Relaxed structures: amorphous Sn46Al32In22 oxide

A learned potential made each cell by melting and quenching, and DFT then relaxed it at 0 K.

A cell of the glass, with its volume free (Al12In8O64Sn17), relaxed in r2SCAN+rVV10:
101
Lattice="10.6745 0 0 0 10.6745 0 0 0 10.6745" pbc="T T T"
Al 10.065 0.549 0.219
O 4.69 4.023 0.179
Al 4.616 0.21 0.313
O 9.862 4.465 0.38
O 3.618 6.724 0.521
O 0.901 10.203 0.454
O 3.207 1.43 0.64
O 0.523 2.016 0.715
O 1.914 4.343 0.657
Sn 5.476 5.685 1
O 8.684 7.446 0.966
O 7.225 4.618 1.513
In 10.558 8.592 1.518
Al 0.478 3.651 1.597
O 9.272 10.373 1.555
Sn 3.813 8.351 1.734
Sn 1.763 0.64 1.918
Sn 9.009 5.656 1.881
O 5.857 7.589 1.855
O 4.642 10.185 1.943
In 3.668 3.276 1.96
O 5.509 2.32 2.548
O 0.02 6.806 2.626
O 2.008 9.35 2.621
O 4.612 5.071 2.683
O 1.777 3.288 2.828
Al 6.939 3.306 2.761
O 9.994 4.211 2.9
O 8.241 2.17 3.198
O 6.946 10.292 3.153
Sn 8.988 0.326 3.38
O 0.337 0.909 3.381
O 3.205 1.224 3.355
O 3.319 7.414 3.463
Sn 5.18 0.616 3.624
O 8.192 6.561 3.555
Sn 7.115 8.287 3.581
O 9.197 8.944 3.711
Al 4.436 6.163 4.058
O 7.095 4.273 4.191
Sn 9.95 7.148 4.53
In 1.761 2.183 4.564
Sn 2.418 9.071 4.647
In 9.056 3.563 4.707
O 5.712 7.253 4.662
O 4.32 9.772 4.691
O 4.395 4.987 5.323
O 0.965 7.881 5.315
O 8.787 0.494 5.402
O 5.649 1.396 5.474
O 6.947 9.29 5.522
O 1.826 0.233 5.705
O 9.753 5.373 5.735
O 0.129 2.732 5.823
In 6.299 4.298 6.065
O 8.899 7.825 6.119
Al 7.286 1.258 6.152
O 2.922 2.866 6.188
O 3.294 7.895 6.177
Sn 5.22 8.615 6.166
O 7.837 2.893 6.394
O 1.892 5.392 6.377
Al 8.493 9.578 6.41
Al 3.406 4.499 6.691
Al 1.753 7.171 6.915
Sn 0.266 0.968 7.054
In 3.589 1.122 7.069
O 7.152 5.903 7.117
Sn 0.303 4.39 7.226
Al 8.877 6.436 7.294
O 10.055 9.895 7.253
O 7.48 0.115 7.493
O 4.478 10.029 7.562
O 0.139 6.835 7.68
O 4.811 4.706 7.81
O 5.335 7.711 8.008
O 1.699 8.874 7.982
O 1.774 0.96 8.33
O 10.284 2.536 8.303
O 9.347 4.953 8.284
Al 5.859 6.035 8.276
O 2.866 6.712 8.539
O 8.595 7.694 8.643
O 3.989 2.365 8.71
Sn 3.555 8.62 8.697
O 1.648 4.326 8.763
Sn 10.552 8.539 8.805
O 6.949 3.481 9.093
In 7.431 0.433 9.494
Sn 8.865 3.484 9.525
Al 5.368 2.951 9.612
In 2.08 2.484 9.721
O 9.389 9.874 9.81
O 6.379 6.311 9.972
Sn 1.959 5.909 10.125
Sn 7.474 8.006 10.224
O 5.756 1.358 10.347
O 6.34 9.542 10.292
O 8.76 1.7 10.425
O 0.668 7.445 10.446
O 3.658 9.411 10.5

A cell of the glass, with its volume free (Al12In8O64Sn17), relaxed in r2SCAN+rVV10:
101
Lattice="10.7081 0 0 0 10.7081 0 0 0 10.7081" pbc="T T T"
O 7.702 4.347 0.147
Sn 3.383 3.203 0.298
O 6.048 7.851 0.27
Sn 7.515 6.377 0.439
Sn 10.13 3.282 0.658
Sn 0.004 8.153 0.807
In 5.959 9.845 0.839
Sn 7.035 2.549 0.943
In 3.75 7.158 0.893
O 1.474 3.308 0.952
O 9.442 9.796 1.043
Sn 2.541 10.26 0.993
O 10.588 1.324 1.115
O 3.726 5.029 1.116
O 1.957 8.221 1.52
O 7.106 0.638 1.666
O 10.268 4.77 1.899
O 4.412 10.217 2.149
Sn 9.133 0.572 2.411
O 3.721 2.644 2.379
O 8.548 2.58 2.388
O 7.73 6.028 2.351
O 6.113 3.604 2.519
O 5.013 6.697 2.527
O 9.936 7.401 2.583
O 2.078 0.4 2.721
In 1.404 2.694 2.907
Sn 4.304 4.693 3.013
Al 9.407 5.652 3.083
Sn 4.061 0.926 3.534
Al 6.457 6.479 3.485
O 8.408 9.897 3.713
O 10.581 0.997 3.817
O 2.459 4.62 3.795
Sn 7.19 3.072 4.122
O 5.833 1.345 4.284
O 8.575 4.563 4.334
Sn 9.373 8.282 4.379
O 5.682 5.227 4.482
O 7.525 7.382 4.485
O 2.556 1.855 4.646
O 3.232 7.237 4.596
O 0.342 3.344 4.699
O 0.612 8.812 4.657
Sn 1.416 10.665 4.706
O 10.257 6.313 4.821
O 8.387 1.663 4.928
O 3.368 10.172 4.995
In 7.123 10.662 5.2
Al 10.053 2.02 5.393
Sn 1.462 6.943 5.377
Sn 2.134 3.683 5.598
O 5.964 9.015 5.591
O 6.549 3.367 5.992
Sn 4.039 8.488 5.972
O 3.954 4.152 6.186
Sn 9.168 5.032 6.235
O 0.38 0.785 6.26
Al 5.637 4.99 6.344
Al 7.074 7.663 6.278
O 8.792 8.508 6.322
O 1.467 5.32 6.605
O 7.402 5.859 6.628
O 5.231 6.849 6.747
O 9.668 3.15 6.883
O 2.128 8.101 6.87
O 7.181 0.594 7.212
Al 6.477 2.24 7.341
O 2.14 2.634 7.34
O 9.986 6.089 7.716
Al 1.211 1.2 7.785
O 4.799 1.928 7.824
Al 3.806 3.445 7.846
O 4.422 9.064 7.927
O 5.325 4.422 8.08
O 7.1 8.373 8.111
O 2.303 10.639 8.193
In 9.357 7.899 8.429
O 7.555 3.094 8.452
Al 7.422 10.131 8.513
Al 9.31 2.72 8.677
In 1.078 5.304 8.756
Sn 5.368 7.41 8.762
In 4.245 0.29 8.928
O 10.578 1.406 8.901
In 2.294 8.629 8.899
O 9.081 9.914 9.088
O 2.844 4.084 9.256
Al 6.497 4.211 9.368
O 6.662 5.999 9.391
O 10.274 4.022 9.512
O 3.596 6.871 9.495
O 0.782 7.306 9.61
O 6.223 10.661 9.671
Al 10.072 0.263 10.286
O 8.684 1.955 10.386
O 5.464 3.081 10.462
O 9.119 7.296 10.512
O 3.781 9.29 10.476
O 0.901 9.865 10.459
O 3.26 1.208 10.639

A cell of the glass, with its volume free (Al12In8O64Sn17), relaxed in r2SCAN+rVV10:
101
Lattice="10.6998 0 0 0 10.6998 0 0 0 10.6998" pbc="T T T"
Al 5.337 1.636 0.226
O 6.895 6.984 0.248
Al 2.046 9.698 0.318
Al 8.107 3.262 0.361
In 0.509 4.056 0.512
Sn 4.447 7.046 0.543
In 9.849 0.203 0.568
O 3.949 2.628 0.774
O 2.369 5.042 0.819
O 2.772 8.067 1.093
O 7.98 10.051 1.127
O 0.467 9.281 1.157
O 9.262 4.64 1.298
O 3.177 10.69 1.319
O 5.387 8.577 1.596
O 9.267 7.299 1.774
Sn 7.372 8.272 1.825
O 7.084 3.613 1.859
O 5.706 1.41 1.977
O 9.356 1.477 2.267
O 1.408 3.142 2.343
Sn 3.113 1.602 2.444
O 4.37 5.986 2.374
Sn 0.29 7.938 2.605
In 7.464 0.593 2.785
Sn 2.707 4.887 2.792
O 6.958 6.562 2.839
In 3.805 9.245 2.753
Al 5.804 2.98 2.989
Sn 8.159 4.971 3.021
O 0.907 5.98 3.176
O 1.392 0.759 3.298
O 3.997 3.24 3.335
Sn 0.031 2.202 3.603
O 7.188 9.411 3.6
O 1.834 8.743 3.669
O 4.017 0.362 3.924
O 9.517 3.72 4.052
O 10.119 9.129 4.083
O 6.327 4.442 4.186
Sn 5.418 6.368 4.151
O 6.657 1.969 4.296
O 4.425 8.092 4.404
Al 0.831 10.211 4.492
O 8.951 6.096 4.583
O 3.393 5.531 4.735
O 1.376 3.673 4.994
Sn 0.003 5.175 4.981
O 10.402 0.955 5.16
In 8.272 8.935 5.228
In 2.658 7.616 5.312
O 6.676 7.189 5.514
Al 3.686 0.349 5.645
O 2.145 10.141 5.726
Sn 6.349 3.016 5.946
O 0.881 6.696 5.873
Sn 3.068 3.991 6.145
O 3.776 2.078 6.175
Sn 8.004 6.142 6.548
O 5.001 4.41 6.591
O 9.134 7.778 6.735
O 8.493 10.373 6.785
Al 9.887 1.015 6.88
O 7.549 4.239 6.927
O 9.942 5.093 6.995
O 4.249 10.274 7.201
O 5.968 1.624 7.352
O 2.66 7.791 7.355
O 0.227 10.331 7.445
O 8.498 2.049 7.514
O 2.296 4.883 7.722
O 0.192 2.306 7.807
Sn 2.095 9.715 7.78
Sn 1.033 6.396 7.91
Al 4.257 1.544 8.074
O 2.535 1.06 8.185
O 6.855 6.485 8.175
Sn 9.537 9.096 8.225
Sn 9.447 3.635 8.408
Sn 7.307 0.716 8.586
In 5.827 4.732 8.649
O 6.562 9.532 8.603
O 0.538 8.111 8.785
Al 4.724 9.603 8.905
O 4.437 3.119 8.978
Al 1.256 1.729 9.126
O 9.051 0.044 9.334
Al 6.78 7.856 9.306
O 10.564 5.33 9.474
O 4.992 7.953 9.521
O 8.575 8.005 9.526
O 2.984 9.482 9.518
O 4.979 0.584 9.554
O 7.869 4.419 9.643
O 1.818 3.163 9.894
O 4.541 5.312 10.213
O 0.996 0.443 10.317
O 7.021 1.964 10.327
O 9.702 2.689 10.347
Al 3.384 3.897 10.312
In 8.913 6.247 10.543

A cell of the glass, with its volume free (Al12In8O64Sn17), relaxed in r2SCAN+rVV10:
101
Lattice="10.7329 0 0 0 10.7329 0 0 0 10.7329" pbc="T T T"
Sn 7.465 9.648 0.183
Al 10.428 9.772 0.282
In 3.147 1.916 0.392
O 7.585 5.231 0.375
O 10.339 5.422 0.517
O 2.518 5.799 0.644
O 5.126 1.257 0.695
Sn 6.88 2.346 0.668
O 2.582 0.024 0.888
O 10.493 0.757 0.886
O 0.702 8.48 0.945
O 3.782 8.469 1.078
O 5.607 6.349 1.342
Sn 1.149 4.461 1.411
O 9.032 9.73 1.616
O 2.733 3.277 1.818
In 10.141 7.105 1.79
O 8.058 7.397 1.852
O 6.399 9.662 1.892
In 4.409 10.357 1.898
O 6.274 3.697 2.177
In 3.809 6.715 2.159
Sn 7.196 5.558 2.309
O 7.787 1.591 2.388
Sn 9.792 0.942 2.813
O 10.438 2.893 2.766
O 0.594 5.749 2.916
O 4.466 1.743 3.215
Sn 7.805 8.973 3.208
O 8.94 5.069 3.283
Al 3.589 3.402 3.352
O 3.067 5.225 3.42
O 0.723 0.302 3.895
Sn 6.454 2.54 3.867
O 9.503 7.945 3.858
O 3.928 10.028 3.894
O 1.762 8.221 4.009
Al 9.61 3.599 4.187
O 6.897 6.263 4.156
O 8.816 10.5 4.242
O 4.321 7.342 4.301
Sn 1.662 6.29 4.487
O 2.38 2.973 4.582
O 4.9 3.738 4.591
Al 4.408 0.74 4.683
Al 3.298 8.688 4.761
O 8.026 3.077 4.88
O 6.733 8.882 4.907
O 6.107 0.942 5.038
Sn 8.915 6.304 4.97
In 0.037 9.234 5.018
O 10.213 2.293 5.445
Sn 1.306 1.519 5.534
O 9.8 4.653 5.733
Sn 5.821 7.087 5.678
O 0.088 7.026 5.773
O 3.36 0.866 6.081
Sn 3.468 3.954 6.126
In 7.461 10.522 6.123
O 2.201 5.499 6.182
O 3.086 8.652 6.44
O 7.723 6.707 6.462
O 0.67 10.554 6.541
Al 9.076 3.038 6.696
O 4.967 5.444 6.669
O 1.778 2.874 6.997
O 8.989 9.252 7.012
O 4.627 2.969 7.404
In 0.432 5.635 7.429
O 5.618 8.131 7.404
O 8.658 1.159 7.46
O 7.518 3.292 7.552
O 6.072 0.573 7.774
Al 3.957 8.493 7.904
Sn 4.127 1.028 7.969
Sn 5.904 4.394 8.149
Sn 10.175 10.545 8.132
O 10.145 3.872 8.209
In 8.063 7.729 8.232
Al 7.226 1.719 8.538
Al 1.329 3.033 8.719
O 9.788 6.563 8.748
O 1.962 4.815 8.77
O 7.249 5.725 8.846
O 0.105 1.536 8.93
O 3.766 9.983 8.903
O 2.859 2.017 9.145
O 2.99 7.548 9.14
O 0.802 9.793 9.515
O 6.18 2.891 9.578
O 4.803 5.481 9.59
Sn 9.056 4.899 9.731
Al 3.053 5.844 9.688
O 9.13 9.486 9.735
O 6.798 8.022 9.976
O 7.502 0.769 10.163
Al 6.256 6.298 10.387
Sn 2.439 9.096 10.443
Al 10.296 2.068 10.507
O 8.798 2.98 10.55
O 0.967 3.126 10.611

A cell of the glass, with its volume free (Al11In9O64Sn17), relaxed in r2SCAN+rVV10:
101
Lattice="10.7105 0 0 0 10.7105 0 0 0 10.7105" pbc="T T T"
O 10.675 0.771 0.219
O 7.008 1.958 0.167
Sn 6.387 6.888 0.2
Al 8.735 1.15 0.467
O 4.431 6.106 0.637
O 5.825 8.883 0.607
Sn 1.937 1.34 0.664
O 1.006 3.117 0.693
In 7.563 3.888 0.736
In 9.785 8.918 0.845
Al 5.281 1.724 0.92
O 3.645 2.651 0.901
O 2.232 7.928 1.137
O 8.339 10.396 1.484
O 2.994 0.031 1.624
O 8.996 2.481 1.63
O 7.331 5.754 1.671
Sn 1.025 6.401 1.83
Sn 4.016 4.407 1.944
Al 6.65 9.813 1.945
Al 10.574 3.084 2.01
O 5.772 3.29 1.981
O 9.888 7.183 2.034
O 0.4 9.766 2.229
O 5.809 0.627 2.251
O 10.454 4.753 2.546
O 2.254 5.082 2.661
Sn 2.336 9.254 2.76
O 0.582 1.838 3.051
Sn 8.721 5.864 3.144
O 6.876 8.504 3.057
In 9.824 0.198 3.411
O 4.778 5.628 3.399
O 1.446 7.553 3.631
In 6.426 2.069 3.69
O 4.099 8.867 3.845
O 8.287 3.954 3.912
O 3.203 3.135 4.034
O 7.954 0.673 4.183
Sn 5.619 7.497 4.184
O 2.259 10.557 4.405
In 0.968 4.915 4.477
O 7.383 6.42 4.615
O 9.869 9.218 4.641
Sn 1.764 1.802 4.725
O 10.052 6.2 4.705
Al 0.1 7.772 4.744
O 5.863 3.523 5.06
Sn 4.161 4.63 5.113
O 5.502 0.76 5.245
O 10.444 0.796 5.552
O 0.574 3.222 5.557
Sn 7.414 4.639 5.588
Sn 3.976 10.227 5.566
O 2.412 5.423 5.816
O 4.935 6.453 5.762
O 5.931 8.942 5.9
Sn 7.227 10.55 5.869
O 2.815 1.354 6.344
Al 10.362 9.796 6.315
O 0.442 8.118 6.442
Sn 9.741 2.368 6.643
O 3.191 8.715 6.671
O 7.772 1.606 6.844
O 8.949 4.196 6.831
O 4.066 3.976 7.032
O 8.671 9.643 6.977
O 6.562 5.09 7.344
In 4.926 7.645 7.435
Al 2.538 4.891 7.559
O 0.625 10.403 7.712
O 4.222 0.039 7.814
Al 0.333 7.136 7.902
O 0.888 5.475 7.981
O 9.283 7.058 8.132
Sn 3.51 1.951 8.161
Sn 2.425 9.679 8.304
O 10.635 2.198 8.383
Al 5.245 4.547 8.409
In 8.222 5.361 8.588
O 3.83 5.914 8.555
O 2.382 3.503 8.737
O 6.61 9.978 8.731
In 6.811 1.387 8.819
O 5.272 2.788 8.786
O 6.479 7.406 8.803
Sn 8.206 8.693 8.785
O 1.557 7.936 8.951
Al 10.457 0.483 9.145
O 2.234 0.751 9.433
O 8.714 0.856 9.431
O 3.962 8.615 9.386
O 9.971 9.366 9.55
In 0.48 3.989 9.553
O 6.412 4.998 9.904
Al 5.234 9.764 9.868
O 9.188 4.365 10.09
Sn 2.93 6.962 10.162
O 4.893 0.659 10.296
O 8.19 7.766 10.632
O 1.408 5.722 10.678

A cell of the glass, with its volume free (Al12In8O64Sn17), relaxed in r2SCAN+rVV10:
101
Lattice="10.7524 0 0 0 10.7524 0 0 0 10.7524" pbc="T T T"
O 4.161 2.779 0.115
Sn 3.236 7.157 0.123
Al 1.382 9.341 0.078
Sn 9.75 0.222 0.24
Al 6.142 7.04 0.196
O 8.623 9.319 0.314
O 5.833 0.623 0.714
O 2.217 5.658 0.901
O 4.913 8.038 0.936
O 0.686 3.309 1.027
O 8.886 1.627 1.185
O 7.446 6.626 1.309
O 8.933 4.426 1.367
O 0.587 10.32 1.384
O 3.427 0.678 1.478
O 6.243 3.707 1.499
O 10.398 7.266 1.459
O 2.129 8.255 1.513
Al 9.832 2.962 1.719
Sn 4.812 2.19 1.97
In 5.307 9.859 2.053
Sn 8.763 8.03 2.281
Al 1.435 6.673 2.472
Sn 7.423 4.93 2.63
O 7.221 9.242 2.748
O 3.731 3.684 2.756
In 2.161 10.341 2.829
In 1.584 3.399 3.123
O 0.528 5.254 3.126
O 5.671 1.051 3.328
O 10.379 2.514 3.315
O 8.637 6.354 3.584
O 4.03 9.483 3.702
O 2.152 1.486 3.757
O 2.883 6.479 3.782
O 5.955 5.483 3.98
O 9.372 9.065 4.047
O 7.837 3.525 4.088
Al 7.864 9.956 4.248
Sn 4.061 4.851 4.388
O 0.716 7.462 4.379
O 8.369 0.812 4.677
Sn 10.211 5.826 4.794
O 1.338 9.987 4.756
In 6.544 1.82 4.999
O 2.369 3.981 5.01
Sn 9.507 2.393 5.099
Al 0.023 8.924 5.145
O 6.493 9.815 5.322
Al 4.721 9.92 5.257
Al 2.264 6.913 5.485
O 5.229 3.394 5.649
O 10.478 4.022 5.577
O 4.022 0.727 5.711
Sn 2.005 0.941 5.658
In 7.029 4.724 5.757
O 3.707 5.957 6.143
O 0.104 1.395 6.342
O 8.715 5.959 6.267
O 0.874 6.062 6.478
O 8.131 3 6.575
O 10.387 8.558 6.776
In 1.43 4.081 6.883
O 2.286 8.008 6.941
O 6.29 1.057 6.963
O 4.808 9.351 7.025
O 2.581 2.351 7.136
O 6.174 6.051 7.178
Al 6.547 9.983 7.23
Sn 4.572 2.108 7.275
O 7.779 8.707 7.465
O 1.958 10.655 7.508
Sn 7.886 6.733 7.921
Sn 4.376 5.743 8.016
Sn 0.493 7.345 8.088
Sn 3.209 9.231 8.231
O 5.099 3.831 8.318
Sn 0.634 1.136 8.446
O 0.223 3.244 8.477
In 8.738 3.112 8.562
O 2.631 4.897 8.644
O 4.575 0.986 9.013
O 4.085 7.501 9.025
O 6.99 10.315 9.015
O 9.421 7.555 9.112
O 9.474 1.238 9.158
O 8.058 5.029 9.241
Al 8.093 8.96 9.345
O 0.284 5.604 9.486
O 7.016 2.41 9.644
O 6.962 7.61 9.584
O 0.279 10.15 9.632
O 1.637 7.955 9.663
Al 6.21 0.856 9.796
O 1.915 1.91 9.857
Sn 1.49 4.046 10.111
O 2.974 10.02 10.124
Sn 5.796 3.824 10.252
Al 3.385 1.07 10.42
O 5.128 5.689 10.376
In 9.451 5.969 10.743
